Relaxed structures from a DFT study of BCl3 adsorbed on amorphous SiO2 with 2.1 OSiMe3 and 2.1 OH per nm²

They can include metastable forms and reference structures, such as a clean host or a free molecule. Learned potentials proposed many of the starting structures, and made any amorphous part.

A slab (BC9Cl3H36O60Si32), relaxed in r2SCAN+rVV10 with the first 34 atoms held:
141
Lattice="12.0481 0 0 -0.1842 12.0409 0 0 0 35" pbc="T T F"
H 6.495 8.504 5
H 1.397 2.37 5.221
H 5.891 4.253 5.189
H 11.44 11.547 5.236
O 0.269 11.591 5.618
O 0.771 2.226 5.933
O 8.161 3.645 6.092
H 10.633 4.226 6.212
Si 6.606 3.958 6.436
Si 6.571 8.685 6.449
Si 0.771 0.764 6.654
O 7.192 10.182 6.744
H 2.94 4.14 6.884
Si 9.444 3.98 7.027
O 5.941 2.668 7.147
O 7.549 7.546 7.092
O 5.076 8.57 7.086
O 2.237 0.405 7.21
O 6.488 5.182 7.481
O 9.145 0.083 7.704
O 11.695 0.874 7.784
O 9.067 5.368 7.81
O 3.884 10.753 7.875
O 9.703 2.679 7.951
Si 7.654 6.183 7.968
Si 7.948 10.878 8
Si 3.326 0.06 8.346
Si 10.2 1.178 8.301
Si 4.285 9.267 8.312
O 8.806 9.659 8.647
O 2.967 8.441 8.835
O 6.863 11.426 9.101
O 5.329 9.28 9.562
O 2.308 11.819 9.685
Si 3.015 4.302 8.332
O 3.032 5.898 8.46
O 4.477 1.161 8.662
Si 5.369 2.514 8.677
O 4.381 3.741 8.989
O 1.796 3.626 9.163
O 7.31 6.441 9.528
Si 2.856 7.022 9.577
O 6.518 2.626 9.844
O 10.323 1.081 9.904
Si 9.205 9.469 10.206
O 1.415 6.791 10.279
O 10.697 9.993 10.426
O 11.72 3.25 10.549
O 4.137 7.036 10.585
Si 1.286 3.329 10.675
O 8.995 7.964 10.733
Si 7.107 11.473 10.701
O 9.042 3.16 10.795
Si 10.451 2.336 10.933
Si 4.951 8.412 10.92
Si 7.606 2.432 11.043
Si 7.643 7.093 10.959
Si 1.999 0.313 11.124
O 7.923 0.851 11.083
O 8.199 10.365 11.101
O 1.969 1.943 11.208
O 0.304 11.85 11.31
O 6.4 8 11.514
O 1.644 4.586 11.663
Si 1.141 6.138 11.745
Si 11.45 10.591 11.722
O 5.857 11.24 11.699
O 3.945 9.271 11.844
O 7.922 6.008 12.121
O 0.328 9.362 12.202
O 11.654 6.22 12.282
O 2.728 11.643 12.26
O 10.728 1.793 12.42
O 7.194 2.757 12.586
O 1.921 7.172 12.744
O 10.372 11.176 12.803
Si 3.334 10.297 12.941
Si 1.145 8.499 13.308
Si 5.94 11.205 13.344
H 7.964 10.279 13.444
Si 10.355 0.628 13.473
Si 8.295 6.195 13.684
Si 11.219 6.614 13.825
O 9.658 7.049 13.799
O 7.09 10.147 13.838
O 6.272 0.664 13.876
O 8.805 0.896 13.863
Si 7.435 1.775 13.877
O 2.242 9.535 13.869
O 4.527 10.729 13.921
Cl 5.197 5.284 14.049
H 7.049 8.165 14.207
O 0.018 7.932 14.32
O 7.112 7.204 14.408
O 8.478 4.874 14.525
O 11.291 0.708 14.766
H 7.815 4.219 14.811
O 11.529 5.389 14.785
H 2.019 3.662 15.053
B 5.817 6.641 15.128
O 7.297 2.618 15.244
Cl 4.667 8.032 15.236
H 0.596 2.645 15.317
H 10.606 9.676 15.308
H 1.399 10.841 15.718
H 4.322 2.091 15.776
C 1.228 3.413 15.767
H 9.184 10.571 15.862
H 2.167 6.498 15.989
C 10.233 10.351 16.08
Si 0.255 4.936 16.187
Si 11.256 11.906 16.201
H 1.782 0.416 16.4
H 5.892 11.785 16.428
H 4.612 3.66 16.541
C 1.008 11.54 16.458
C 4.784 2.587 16.633
Si 6.589 2.174 16.723
H 1.713 2.99 16.65
C 1.401 6.291 16.741
H 7.623 12.039 16.691
Cl 6.338 6.051 16.776
H 0.873 7.224 16.948
C 6.809 0.337 16.977
H 10.238 3.903 17.035
H 10.255 9.807 17.028
H 9.804 1.35 17.291
C 10.947 4.638 17.422
H 1.172 11.099 17.445
H 4.278 2.232 17.536
C 10.792 0.964 17.551
H 10.391 5.562 17.601
H 11.448 1.82 17.716
H 7.904 4.035 17.716
H 1.922 5.991 17.654
H 6.686 0.109 18.04
C 7.491 3.09 18.068
H 11.319 4.279 18.384
H 10.701 0.42 18.494
H 8.307 2.497 18.483
H 6.801 3.32 18.884

A slab (BC9Cl3H36O60Si32), relaxed in r2SCAN+rVV10 with the first 34 atoms held:
141
Lattice="12.0481 0 0 -0.1842 12.0409 0 0 0 35" pbc="T T F"
H 6.495 8.504 5
H 1.397 2.37 5.221
H 5.891 4.253 5.189
H 11.44 11.547 5.236
O 0.269 11.591 5.618
O 0.771 2.226 5.933
O 8.161 3.645 6.092
H 10.633 4.226 6.212
Si 6.606 3.958 6.436
Si 6.571 8.685 6.449
Si 0.771 0.764 6.654
O 7.192 10.182 6.744
H 2.94 4.14 6.884
Si 9.444 3.98 7.027
O 5.941 2.668 7.147
O 7.549 7.546 7.092
O 5.076 8.57 7.086
O 2.237 0.405 7.21
O 6.488 5.182 7.481
O 9.145 0.083 7.704
O 11.695 0.874 7.784
O 9.067 5.368 7.81
O 3.884 10.753 7.875
O 9.703 2.679 7.951
Si 7.654 6.183 7.968
Si 7.948 10.878 8
Si 3.326 0.06 8.346
Si 10.2 1.178 8.301
Si 4.285 9.267 8.312
O 8.806 9.659 8.647
O 2.967 8.441 8.835
O 6.863 11.426 9.101
O 5.329 9.28 9.562
O 2.308 11.819 9.685
Si 3.012 4.298 8.331
O 3.02 5.894 8.456
O 4.476 1.162 8.662
Si 5.368 2.516 8.675
O 4.381 3.744 8.988
O 1.799 3.61 9.16
O 7.314 6.436 9.533
Si 2.852 7.019 9.572
O 6.521 2.629 9.837
O 10.318 1.079 9.905
Si 9.207 9.47 10.208
O 1.411 6.79 10.275
O 11.722 3.242 10.546
O 10.698 9.986 10.453
O 4.139 7.028 10.575
Si 1.287 3.317 10.674
O 8.99 7.965 10.735
Si 7.105 11.474 10.699
O 9.041 3.157 10.803
Si 10.451 2.332 10.937
Si 4.946 8.409 10.912
Si 7.6 2.436 11.042
Si 7.636 7.099 10.963
Si 1.999 0.301 11.13
O 7.91 0.853 11.091
O 8.205 10.373 11.099
O 1.969 1.933 11.213
O 0.305 11.839 11.319
O 6.394 8.01 11.508
O 1.649 4.58 11.652
Si 1.14 6.131 11.74
O 5.851 11.224 11.685
O 3.933 9.256 11.836
Si 11.443 10.591 11.752
O 7.885 6.037 12.155
O 11.657 6.208 12.283
O 0.315 9.365 12.252
O 2.724 11.624 12.268
O 10.735 1.796 12.426
O 7.168 2.772 12.577
O 1.926 7.162 12.735
O 10.368 11.193 12.829
Si 3.337 10.277 12.944
Si 1.151 8.479 13.327
Si 5.947 11.192 13.329
H 7.999 10.32 13.431
Si 10.345 0.65 13.496
Si 8.273 6.257 13.712
Si 11.22 6.591 13.829
O 9.669 7.056 13.794
O 7.124 10.154 13.81
O 6.267 0.654 13.85
O 8.792 0.933 13.861
Si 7.409 1.789 13.87
O 2.268 9.497 13.883
O 4.546 10.692 13.911
H 7.1 8.288 14.153
O 0.041 7.888 14.342
O 7.122 7.329 14.394
O 8.402 4.932 14.558
O 11.255 0.745 14.804
H 7.711 4.309 14.843
O 11.501 5.348 14.771
O 7.218 2.623 15.232
H 2.023 3.812 15.329
Cl 5.355 5.465 15.306
H 10.638 9.691 15.299
H 0.672 2.675 15.407
H 4.334 1.586 15.611
H 1.431 10.908 15.598
B 6.244 7.033 15.683
C 1.183 3.478 15.943
Cl 5.098 8.425 15.855
H 9.22 10.554 15.911
C 10.279 10.348 16.093
Si 11.288 11.911 16.215
H 1.81 0.454 16.348
Si 0.033 4.899 16.268
H 4.269 3.15 16.442
H 1.823 6.611 16.434
C 1.055 11.564 16.383
H 6.297 11.649 16.44
C 4.656 2.133 16.5
Si 6.504 2.095 16.682
H 10.024 3.655 16.748
H 8.114 0.194 16.766
H 1.597 3.067 16.867
C 7.059 0.343 17.004
C 0.955 6.323 17.032
H 10.334 9.784 17.029
Cl 7.403 6.9 17.092
H 0.319 7.203 17.149
C 10.584 4.439 17.262
H 1.266 11.081 17.341
H 4.198 1.648 17.367
H 9.915 5.298 17.36
H 9.9 1.303 17.516
C 10.91 0.914 17.647
H 11.577 1.765 17.793
H 6.891 4.279 17.768
C 7.096 3.236 18.012
H 1.321 6.042 18.024
H 6.933 0.106 18.064
H 8.169 3.139 18.191
H 10.832 4.085 18.265
H 10.92 0.321 18.566
H 6.581 3.003 18.948

A slab (BC9Cl3H36O60Si32), relaxed in r2SCAN+rVV10 with the first 34 atoms held:
141
Lattice="12.0481 0 0 -0.1842 12.0409 0 0 0 35" pbc="T T F"
H 6.495 8.504 5
H 1.397 2.37 5.221
H 5.891 4.253 5.189
H 11.44 11.547 5.236
O 0.269 11.591 5.618
O 0.771 2.226 5.933
O 8.161 3.645 6.092
H 10.633 4.226 6.212
Si 6.606 3.958 6.436
Si 6.571 8.685 6.449
Si 0.771 0.764 6.654
O 7.192 10.182 6.744
H 2.94 4.14 6.884
Si 9.444 3.98 7.027
O 5.941 2.668 7.147
O 7.549 7.546 7.092
O 5.076 8.57 7.086
O 2.237 0.405 7.21
O 6.488 5.182 7.481
O 9.145 0.083 7.704
O 11.695 0.874 7.784
O 9.067 5.368 7.81
O 3.884 10.753 7.875
O 9.703 2.679 7.951
Si 7.654 6.183 7.968
Si 7.948 10.878 8
Si 3.326 0.06 8.346
Si 10.2 1.178 8.301
Si 4.285 9.267 8.312
O 8.806 9.659 8.647
O 2.967 8.441 8.835
O 6.863 11.426 9.101
O 5.329 9.28 9.562
O 2.308 11.819 9.685
Si 3.012 4.298 8.331
O 3.022 5.894 8.456
O 4.476 1.162 8.662
Si 5.368 2.516 8.675
O 4.381 3.744 8.988
O 1.798 3.611 9.16
O 7.313 6.436 9.533
Si 2.853 7.019 9.572
O 6.521 2.63 9.837
O 10.318 1.079 9.905
Si 9.206 9.47 10.208
O 1.411 6.79 10.274
O 11.721 3.242 10.546
O 10.698 9.985 10.451
O 4.139 7.028 10.575
Si 1.287 3.318 10.673
O 8.99 7.964 10.735
Si 7.105 11.474 10.699
O 9.041 3.157 10.802
Si 10.45 2.332 10.937
Si 4.946 8.409 10.912
Si 7.6 2.436 11.042
Si 7.636 7.098 10.962
Si 1.999 0.301 11.13
O 7.91 0.853 11.09
O 8.205 10.373 11.099
O 1.968 1.933 11.212
O 0.304 11.84 11.318
O 6.394 8.01 11.509
O 1.647 4.581 11.652
Si 1.139 6.131 11.738
Si 11.443 10.591 11.75
O 5.851 11.224 11.685
O 3.933 9.256 11.836
O 7.885 6.035 12.152
O 0.317 9.366 12.248
O 11.655 6.211 12.279
O 2.723 11.625 12.268
O 10.735 1.796 12.425
O 7.169 2.772 12.577
O 1.925 7.162 12.734
O 10.37 11.192 12.829
Si 3.336 10.278 12.944
Si 1.15 8.48 13.325
Si 5.946 11.193 13.329
H 7.997 10.32 13.436
Si 10.345 0.649 13.494
Si 8.273 6.254 13.71
O 6.267 0.654 13.85
Si 11.219 6.592 13.825
O 9.667 7.056 13.792
O 7.121 10.154 13.812
O 8.791 0.929 13.859
Si 7.41 1.788 13.869
O 2.267 9.497 13.882
O 4.544 10.694 13.911
H 7.097 8.284 14.153
O 0.039 7.889 14.338
O 7.12 7.324 14.392
O 8.405 4.93 14.558
O 11.255 0.744 14.803
H 7.714 4.307 14.843
O 11.503 5.348 14.765
O 7.222 2.62 15.233
H 2.023 3.798 15.304
Cl 5.347 5.447 15.264
H 10.64 9.691 15.303
H 0.666 2.669 15.391
H 4.336 1.583 15.611
H 1.429 10.908 15.597
B 6.222 7.017 15.664
Cl 5.066 8.402 15.823
C 1.184 3.469 15.924
H 9.22 10.555 15.912
C 10.279 10.349 16.096
Si 11.289 11.912 16.215
H 1.812 0.454 16.346
Si 0.046 4.897 16.256
H 4.272 3.146 16.445
H 1.848 6.597 16.401
C 1.055 11.565 16.382
H 6.303 11.645 16.434
C 4.659 2.129 16.501
Si 6.507 2.09 16.682
H 8.118 0.191 16.77
H 1.602 3.055 16.845
H 10.031 3.67 16.753
C 7.062 0.338 17.002
C 0.984 6.316 17.01
H 10.333 9.787 17.032
Cl 7.358 6.883 17.09
H 0.356 7.201 17.133
C 10.601 4.45 17.263
H 1.266 11.081 17.34
H 4.202 1.642 17.368
H 9.94 5.314 17.366
H 9.902 1.312 17.509
C 10.911 0.919 17.645
H 11.581 1.768 17.79
H 6.887 4.272 17.773
C 7.099 3.23 18.013
H 1.361 6.034 17.997
H 6.931 0.099 18.061
H 8.173 3.138 18.187
H 10.854 4.092 18.263
H 10.916 0.328 18.564
H 6.589 2.991 18.951

A slab (BC9Cl3H36O60Si32), relaxed in r2SCAN+rVV10 with the first 34 atoms held:
141
Lattice="12.0481 0 0 -0.1842 12.0409 0 0 0 35" pbc="T T F"
H 6.495 8.504 5
H 1.397 2.37 5.221
H 5.891 4.253 5.189
H 11.44 11.547 5.236
O 0.269 11.591 5.618
O 0.771 2.226 5.933
O 8.161 3.645 6.092
H 10.633 4.226 6.212
Si 6.606 3.958 6.436
Si 6.571 8.685 6.449
Si 0.771 0.764 6.654
O 7.192 10.182 6.744
H 2.94 4.14 6.884
Si 9.444 3.98 7.027
O 5.941 2.668 7.147
O 7.549 7.546 7.092
O 5.076 8.57 7.086
O 2.237 0.405 7.21
O 6.488 5.182 7.481
O 9.145 0.083 7.704
O 11.695 0.874 7.784
O 9.067 5.368 7.81
O 3.884 10.753 7.875
O 9.703 2.679 7.951
Si 7.654 6.183 7.968
Si 7.948 10.878 8
Si 3.326 0.06 8.346
Si 10.2 1.178 8.301
Si 4.285 9.267 8.312
O 8.806 9.659 8.647
O 2.967 8.441 8.835
O 6.863 11.426 9.101
O 5.329 9.28 9.562
O 2.308 11.819 9.685
Si 3.012 4.299 8.331
O 3.021 5.895 8.457
O 4.476 1.162 8.662
Si 5.368 2.516 8.676
O 4.381 3.744 8.988
O 1.798 3.614 9.161
O 7.312 6.436 9.533
Si 2.853 7.02 9.573
O 6.52 2.63 9.838
O 10.318 1.079 9.905
Si 9.207 9.469 10.208
O 1.412 6.791 10.278
O 10.7 9.983 10.446
O 11.721 3.242 10.547
O 4.139 7.029 10.577
Si 1.287 3.319 10.675
O 8.99 7.964 10.736
Si 7.106 11.473 10.699
O 9.041 3.158 10.801
Si 10.45 2.332 10.936
Si 4.946 8.41 10.913
Si 7.601 2.435 11.042
Si 7.635 7.098 10.963
Si 1.999 0.303 11.129
O 7.912 0.853 11.088
O 8.206 10.372 11.099
O 1.971 1.935 11.213
O 0.302 11.845 11.313
O 6.394 8.01 11.509
O 1.646 4.581 11.656
Si 1.138 6.132 11.741
Si 11.448 10.59 11.741
O 5.853 11.225 11.686
O 3.933 9.258 11.836
O 7.884 6.033 12.151
O 0.334 9.369 12.231
O 11.654 6.213 12.281
O 2.722 11.626 12.268
O 10.733 1.792 12.424
O 7.173 2.768 12.578
O 1.924 7.16 12.741
O 10.373 11.184 12.822
Si 3.336 10.28 12.944
Si 1.151 8.485 13.321
Si 5.947 11.191 13.33
H 7.997 10.317 13.435
Si 10.347 0.64 13.488
Si 8.273 6.25 13.71
Si 11.219 6.602 13.827
O 9.665 7.054 13.792
O 7.122 10.151 13.811
O 6.267 0.652 13.854
O 8.793 0.917 13.855
Si 7.415 1.782 13.869
O 2.267 9.5 13.883
O 4.545 10.694 13.911
H 7.097 8.28 14.151
O 0.028 7.91 14.329
O 7.118 7.32 14.389
O 8.409 4.927 14.556
O 11.262 0.734 14.792
H 7.722 4.298 14.839
O 11.515 5.371 14.781
H 2.015 3.69 15.119
O 7.235 2.617 15.232
H 0.601 2.652 15.338
Cl 5.352 5.445 15.278
H 10.636 9.695 15.34
H 1.411 10.869 15.641
H 4.351 1.609 15.654
B 6.23 7.017 15.669
C 1.21 3.425 15.811
Cl 5.075 8.403 15.832
H 9.212 10.57 15.921
H 2.095 6.525 16.087
C 10.268 10.366 16.12
Si 0.198 4.929 16.212
Si 11.284 11.925 16.219
H 1.816 0.441 16.325
C 1.047 11.562 16.399
H 6.325 11.654 16.434
C 4.688 2.151 16.541
H 4.307 3.171 16.49
Si 6.538 2.098 16.693
H 1.676 3 16.703
H 8.138 0.189 16.802
C 1.302 6.303 16.807
C 7.079 0.342 17.015
H 10.161 3.876 16.957
H 0.749 7.225 16.995
Cl 7.377 6.886 17.086
H 10.311 9.817 17.065
H 9.912 1.391 17.443
H 4.239 1.665 17.412
C 10.85 4.603 17.392
H 1.252 11.115 17.376
C 10.906 0.976 17.615
H 10.281 5.52 17.567
H 1.793 6.01 17.74
H 11.594 1.812 17.752
H 6.95 4.282 17.767
C 7.166 3.24 18.006
H 6.926 0.102 18.071
H 8.245 3.148 18.151
H 11.188 4.224 18.359
H 10.873 0.413 18.552
H 6.683 3.006 18.959

A slab (BC9Cl3H36O60Si32), relaxed in r2SCAN+rVV10 with the first 34 atoms held:
141
Lattice="12.0481 0 0 -0.1842 12.0409 0 0 0 35" pbc="T T F"
H 6.495 8.504 5
H 1.397 2.37 5.221
H 5.891 4.253 5.189
H 11.44 11.547 5.236
O 0.269 11.591 5.618
O 0.771 2.226 5.933
O 8.161 3.645 6.092
H 10.633 4.226 6.212
Si 6.606 3.958 6.436
Si 6.571 8.685 6.449
Si 0.771 0.764 6.654
O 7.192 10.182 6.744
H 2.94 4.14 6.884
Si 9.444 3.98 7.027
O 5.941 2.668 7.147
O 7.549 7.546 7.092
O 5.076 8.57 7.086
O 2.237 0.405 7.21
O 6.488 5.182 7.481
O 9.145 0.083 7.704
O 11.695 0.874 7.784
O 9.067 5.368 7.81
O 3.884 10.753 7.875
O 9.703 2.679 7.951
Si 7.654 6.183 7.968
Si 7.948 10.878 8
Si 3.326 0.06 8.346
Si 10.2 1.178 8.301
Si 4.285 9.267 8.312
O 8.806 9.659 8.647
O 2.967 8.441 8.835
O 6.863 11.426 9.101
O 5.329 9.28 9.562
O 2.308 11.819 9.685
Si 3.011 4.296 8.333
O 3.011 5.893 8.46
O 4.473 1.162 8.66
Si 5.364 2.514 8.666
O 4.381 3.744 8.99
O 1.801 3.602 9.162
O 7.316 6.453 9.523
Si 2.854 7.02 9.576
O 6.538 2.615 9.795
O 10.342 1.1 9.907
Si 9.204 9.478 10.21
O 1.419 6.789 10.295
O 10.68 10.039 10.461
O 11.74 3.261 10.582
O 4.147 7.023 10.572
Si 1.309 3.32 10.685
O 9.018 7.97 10.725
Si 7.097 11.478 10.7
O 9.04 3.161 10.806
Si 10.458 2.352 10.945
Si 4.974 8.392 10.913
Si 7.6 2.428 11.008
Si 7.678 7.078 10.961
Si 2.02 0.298 11.139
O 7.937 0.848 11.072
O 8.171 10.35 11.104
O 1.986 1.931 11.221
O 0.333 11.832 11.376
O 6.416 7.972 11.515
O 1.714 4.581 11.654
O 5.841 11.269 11.696
Si 1.183 6.125 11.764
Si 11.413 10.618 11.78
O 3.966 9.238 11.852
O 8 5.973 12.074
O 0.238 9.361 12.299
O 2.785 11.633 12.257
O 10.726 1.816 12.437
O 11.723 6.137 12.358
O 7.064 2.756 12.503
O 1.947 7.201 12.735
O 10.318 11.24 12.826
Si 3.361 10.273 12.941
H 7.929 10.202 13.239
Si 1.135 8.497 13.34
Si 5.948 11.219 13.343
Si 10.274 0.691 13.499
Si 8.374 6.066 13.663
Si 7.321 1.835 13.835
H 4.293 3.171 13.804
O 9.718 6.974 13.818
O 7.157 10.253 13.818
O 6.191 0.686 13.887
O 8.729 1.036 13.864
Si 11.269 6.551 13.89
O 2.246 9.542 13.868
O 4.569 10.639 13.941
H 5.089 4.744 13.97
O 8.741 4.617 14.235
H 6.926 7.648 14.374
O 0.078 7.869 14.386
C 4.576 3.949 14.518
O 7.158 6.723 14.505
H 8.093 4.082 14.724
O 11.144 0.749 14.842
H 3.653 4.371 14.923
O 11.6 5.351 14.887
O 7.096 2.753 15.146
H 10.467 9.69 15.317
Cl 4.128 7.382 15.521
H 8.945 10.523 15.66
H 0.396 2.704 15.943
Si 5.656 3.271 15.874
H 4.546 1.059 15.998
C 9.962 10.352 16.024
H 1.098 11.011 16.063
H 1.813 3.72 16.208
Si 10.882 11.95 16.285
Si 11.78 5.009 16.499
C 0.808 3.495 16.574
H 6.614 5.434 16.586
B 4.574 8.7 16.569
C 4.863 1.816 16.718
H 9.591 3.877 16.749
Cl 6.253 9.099 16.801
C 0.587 11.633 16.802
H 1.338 0.52 16.906
H 1.518 6.685 16.884
H 9.881 9.815 16.974
H 9.162 1.236 17.126
C 6.169 4.573 17.091
H 9.462 5.598 17.111
C 10.095 4.714 17.234
H 3.979 2.14 17.274
C 0.552 6.456 17.339
H -0.061 7.358 17.271
H 5.547 1.344 17.427
Cl 3.345 9.594 17.409
C 10.147 0.961 17.514
H 0.903 3.111 17.593
H 10.683 1.883 17.744
H 5.302 4.931 17.653
H 6.893 4.178 17.808
H 0.623 11.105 17.758
H 10.163 4.499 18.304
H 0.721 6.244 18.398
H 9.997 0.417 18.45

A slab (BC9Cl3H36O60Si32), relaxed in r2SCAN+rVV10 with the first 34 atoms held:
141
Lattice="12.0481 0 0 -0.1842 12.0409 0 0 0 35" pbc="T T F"
H 6.495 8.504 5
H 1.397 2.37 5.221
H 5.891 4.253 5.189
H 11.44 11.547 5.236
O 0.269 11.591 5.618
O 0.771 2.226 5.933
O 8.161 3.645 6.092
H 10.633 4.226 6.212
Si 6.606 3.958 6.436
Si 6.571 8.685 6.449
Si 0.771 0.764 6.654
O 7.192 10.182 6.744
H 2.94 4.14 6.884
Si 9.444 3.98 7.027
O 5.941 2.668 7.147
O 7.549 7.546 7.092
O 5.076 8.57 7.086
O 2.237 0.405 7.21
O 6.488 5.182 7.481
O 9.145 0.083 7.704
O 11.695 0.874 7.784
O 9.067 5.368 7.81
O 3.884 10.753 7.875
O 9.703 2.679 7.951
Si 7.654 6.183 7.968
Si 7.948 10.878 8
Si 3.326 0.06 8.346
Si 10.2 1.178 8.301
Si 4.285 9.267 8.312
O 8.806 9.659 8.647
O 2.967 8.441 8.835
O 6.863 11.426 9.101
O 5.329 9.28 9.562
O 2.308 11.819 9.685
Si 3.015 4.298 8.33
O 3.012 5.894 8.458
O 4.471 1.164 8.661
Si 5.364 2.515 8.666
O 4.386 3.748 8.988
O 1.808 3.596 9.156
O 7.319 6.442 9.527
Si 2.846 7.019 9.575
O 6.533 2.614 9.8
O 10.341 1.097 9.906
Si 9.206 9.48 10.212
O 1.403 6.775 10.28
O 10.68 10.038 10.491
O 11.74 3.265 10.557
O 4.136 7.024 10.573
Si 1.309 3.316 10.676
O 9.015 7.969 10.717
Si 7.103 11.478 10.702
O 9.04 3.17 10.777
Si 10.457 2.362 10.925
Si 4.967 8.393 10.909
Si 7.606 2.433 11.004
Si 7.671 7.085 10.961
Si 2.019 0.294 11.141
O 7.936 0.853 11.076
O 8.182 10.359 11.106
O 1.98 1.927 11.219
O 0.334 11.826 11.385
O 6.413 7.988 11.5
O 1.71 4.574 11.649
O 5.853 11.259 11.703
Si 1.174 6.117 11.757
O 3.965 9.245 11.846
Si 11.413 10.62 11.809
O 7.974 6.014 12.113
O 0.226 9.362 12.342
O 2.781 11.631 12.263
O 10.719 1.843 12.421
O 11.723 6.112 12.383
O 7.106 2.773 12.51
O 1.953 7.202 12.7
Si 3.369 10.273 12.943
O 10.341 11.267 12.872
Si 1.154 8.479 13.344
Si 5.96 11.213 13.348
H 7.991 10.273 13.382
Si 10.308 0.734 13.515
Si 8.298 6.256 13.703
Si 7.347 1.844 13.84
O 9.717 7.059 13.799
O 7.147 10.224 13.848
O 6.232 0.682 13.877
O 8.763 1.058 13.897
H 4.269 2.729 13.851
H 4.758 4.428 13.925
Si 11.243 6.565 13.894
O 2.266 9.524 13.87
O 4.575 10.651 13.939
H 6.99 8.034 14.206
O 8.56 4.863 14.437
O 7.126 7.104 14.426
O 0.121 7.824 14.397
C 4.412 3.58 14.523
H 7.891 4.225 14.734
O 11.215 0.882 14.821
H 3.434 3.843 14.932
O 11.473 5.351 14.919
O 7.085 2.771 15.133
H 11.061 9.802 15.248
H 1.7 11.428 15.444
Cl 3.355 6.796 15.761
Si 5.614 3.166 15.882
H 1.851 1.059 16.005
H 0.951 3.076 16.132
H 9.645 10.441 16.081
C 10.738 10.38 16.114
Si 11.661 0.042 16.189
C 1.473 0.053 16.204
H 4.791 0.853 16.218
H 6.352 5.472 16.405
H 9.683 3.362 16.514
H 1.884 4.523 16.549
Si 11.531 4.981 16.512
H 1.594 9.124 16.733
C 0.988 3.949 16.788
H 3.242 9.678 16.839
C 5.04 1.697 16.865
C 6.02 4.602 16.977
H 9.142 4.97 16.999
H 11 9.799 17.003
C 9.948 4.244 17.101
H 1.687 11.777 17.17
B 2.99 7.568 17.301
C 2.506 9.035 17.331
H 4.144 1.957 17.435
H 9.896 1.021 17.622
H 5.802 1.371 17.577
H 5.142 4.905 17.551
Cl 11.767 6.758 17.571
C 10.981 0.91 17.687
H 6.807 4.331 17.684
H 11.412 1.9 17.831
H 1.068 3.61 17.822
H 10.03 3.957 18.151
H 2.313 9.409 18.335
H 11.2 0.318 18.579
Cl 3.252 6.628 18.762

A slab (C9H36O60Si32), relaxed in r2SCAN+rVV10 with the first 34 atoms held:
137
Lattice="12.0481 0 0 -0.1842 12.0409 0 0 0 31" pbc="T T F"
H 6.495 8.504 5
H 1.397 2.37 5.221
H 5.891 4.253 5.189
H 11.44 11.547 5.236
O 0.269 11.591 5.618
O 0.771 2.226 5.933
O 8.161 3.645 6.092
H 10.633 4.226 6.212
Si 6.606 3.958 6.436
Si 6.571 8.685 6.449
Si 0.771 0.764 6.654
O 7.192 10.182 6.744
H 2.94 4.14 6.884
Si 9.444 3.98 7.027
O 5.941 2.668 7.147
O 7.549 7.546 7.092
O 5.076 8.57 7.086
O 2.237 0.405 7.21
O 6.488 5.182 7.481
O 9.145 0.083 7.704
O 11.695 0.874 7.784
O 9.067 5.368 7.81
O 3.884 10.753 7.875
O 9.703 2.679 7.951
Si 7.654 6.183 7.968
Si 7.948 10.878 8
Si 3.326 0.06 8.346
Si 10.2 1.178 8.301
Si 4.285 9.267 8.312
O 8.806 9.659 8.647
O 2.967 8.441 8.835
O 6.863 11.426 9.101
O 5.329 9.28 9.562
O 2.308 11.819 9.685
Si 3.011 4.298 8.332
O 3.013 5.894 8.46
O 4.474 1.163 8.662
Si 5.366 2.516 8.671
O 4.381 3.745 8.988
O 1.802 3.606 9.165
O 7.319 6.435 9.53
Si 2.852 7.02 9.575
O 6.526 2.625 9.821
O 10.328 1.083 9.905
Si 9.204 9.466 10.208
O 1.413 6.793 10.285
O 10.694 9.998 10.445
O 11.731 3.243 10.562
O 4.141 7.026 10.575
Si 1.296 3.317 10.681
O 9.003 7.961 10.726
Si 7.104 11.475 10.7
O 9.045 3.159 10.798
Si 10.454 2.336 10.938
Si 4.963 8.399 10.911
Si 7.605 2.434 11.021
Si 7.658 7.078 10.97
Si 2.011 0.299 11.135
O 7.925 0.853 11.077
O 8.193 10.363 11.102
O 1.98 1.932 11.222
O 0.316 11.84 11.335
O 6.409 7.999 11.499
O 1.662 4.582 11.658
Si 1.145 6.132 11.748
Si 11.441 10.593 11.745
O 5.851 11.258 11.698
O 3.953 9.248 11.845
O 7.933 6.011 12.137
O 0.314 9.366 12.246
O 11.668 6.2 12.301
O 2.747 11.623 12.269
O 10.725 1.796 12.429
O 7.14 2.762 12.547
O 1.932 7.169 12.741
O 10.355 11.191 12.813
Si 3.35 10.27 12.947
Si 1.147 8.486 13.325
Si 5.944 11.213 13.343
H 7.965 10.256 13.363
Si 10.315 0.641 13.478
Si 8.238 6.308 13.727
O 8.761 0.935 13.844
Si 7.386 1.794 13.846
Si 11.201 6.61 13.832
O 9.669 7.088 13.788
O 7.126 10.214 13.839
O 6.222 0.679 13.888
O 2.267 9.504 13.885
O 4.559 10.659 13.933
H 6.98 8.142 14.165
O 0.044 7.9 14.347
O 7.083 7.211 14.403
O 8.466 4.954 14.543
H 7.811 4.269 14.74
O 11.206 0.717 14.805
O 11.497 5.382 14.801
H 4.16 2.176 15.18
O 7.236 2.686 15.18
H 10.404 9.708 15.326
H 4.409 3.911 15.428
H 1.777 3.635 15.593
H 0.314 2.661 15.675
H 8.969 10.615 15.826
C 4.483 2.929 15.903
H 1.183 10.856 15.895
C 10.007 10.386 16.085
C 0.884 3.437 16.189
Si 11.033 11.931 16.256
Si 11.926 4.986 16.35
Si 6.204 2.602 16.509
H 1.792 6.558 16.492
H 5.923 0.143 16.608
H 1.55 0.406 16.64
C 0.759 11.538 16.636
H 3.777 2.912 16.735
H 9.756 3.957 16.828
H 9.989 9.84 17.032
C 0.898 6.361 17.089
H 9.526 1.432 17.164
H 1.208 3.046 17.157
H 6.831 4.899 17.166
H 0.334 7.293 17.156
C 6.329 0.909 17.271
C 10.359 4.727 17.312
H 9.758 5.64 17.331
H 7.36 0.64 17.512
C 10.463 1.012 17.538
H 0.857 11.063 17.615
C 6.769 3.932 17.672
H 11.12 1.845 17.788
H 7.753 3.716 18.092
H 1.224 6.092 18.098
H 5.756 0.876 18.202
H 10.551 4.422 18.344
H 10.243 0.466 18.459
H 6.065 4.034 18.501
